Relaxed structures: Fm-3m Cu(100) on Immm K2PtS2(001)

4 cells of Cu(100) on 1 of K2PtS2(001), with [001] along [100]; the film is strained by +1.1% and −1.1% in the plane and +0.1% along its normal. The learned potential PET-MAD placed the film on the substrate, for up to three pairs of terminations. DFT then relaxed up to 6 Å on each side of the interface, with the rest of the substrate held and the rest of the film rigid, and the same atoms of each slab alone.

The interface (Cu28K10Pt5S10), relaxed in r2SCAN+rVV10:
53
Lattice="3.6101 0 0 0 7.0572 0 0 0 50.4" pbc="T T F"
K 1.807 3.534 7.666
Pt 1.801 0.002 9.184
S 3.606 1.531 9.189
S 3.606 5.529 9.192
K 1.799 3.529 11.078
K 0.001 0 12.073
S 1.805 1.993 13.893
Pt 0 3.529 13.893
S 1.805 5.064 13.893
K 0 0 15.684
K 1.805 3.529 16.756
Pt 1.805 0 18.547
S 0 1.536 18.547
S 0 5.522 18.547
K 1.805 3.529 20.338
K 0 0 21.409
S 1.805 1.993 23.2
Pt 0 3.529 23.2
S 1.805 5.064 23.2
K 0 0 25.004
K 1.802 3.526 26.037
S 3.605 1.513 27.847
S 3.605 5.542 27.842
Pt 1.8 7.056 27.867
K 1.801 3.53 29.44
Cu 0.071 0.022 32.205
Cu 1.876 1.79 32.268
Cu 0.068 3.55 32.302
Cu 1.876 5.31 32.265
Cu 1.876 0.021 33.979
Cu 0.071 1.765 33.99
Cu 1.875 3.551 34.009
Cu 0.071 5.336 33.99
Cu 0.07 0.022 35.786
Cu 1.876 1.782 35.781
Cu 0.07 3.551 35.777
Cu 1.876 5.319 35.782
Cu 1.876 0.022 37.566
Cu 0.071 1.786 37.566
Cu 1.876 3.55 37.566
Cu 0.071 5.315 37.566
Cu 0.071 0.023 39.321
Cu 1.876 1.787 39.321
Cu 0.071 3.551 39.321
Cu 1.876 5.316 39.321
Cu 1.873 0.022 41.1
Cu 0.068 1.786 41.1
Cu 1.873 3.55 41.1
Cu 0.068 5.314 41.1
Cu 0.068 0.021 42.819
Cu 1.873 1.785 42.819
Cu 0.068 3.55 42.819
Cu 1.873 5.314 42.819

The strained slab of Fm-3m Cu(100) alone (Cu28), relaxed in r2SCAN+rVV10:
28
Lattice="3.6101 0 0 0 7.0572 0 0 0 24" pbc="T T F"
Cu 0.07 0.023 6.704
Cu 1.876 1.786 6.704
Cu 0.071 3.55 6.704
Cu 1.876 5.314 6.704
Cu 1.876 0.022 8.433
Cu 0.071 1.786 8.433
Cu 1.876 3.551 8.433
Cu 0.071 5.315 8.432
Cu 0.072 0.022 10.221
Cu 1.877 1.787 10.221
Cu 0.072 3.551 10.221
Cu 1.877 5.315 10.221
Cu 1.878 0.022 12
Cu 0.073 1.786 12
Cu 1.878 3.551 12
Cu 0.073 5.315 12
Cu 0.073 0.023 13.756
Cu 1.878 1.787 13.756
Cu 0.073 3.551 13.756
Cu 1.878 5.316 13.756
Cu 1.875 0.022 15.534
Cu 0.07 1.786 15.534
Cu 1.875 3.55 15.534
Cu 0.07 5.315 15.534
Cu 0.07 0.021 17.253
Cu 1.875 1.785 17.253
Cu 0.07 3.55 17.253
Cu 1.875 5.314 17.253
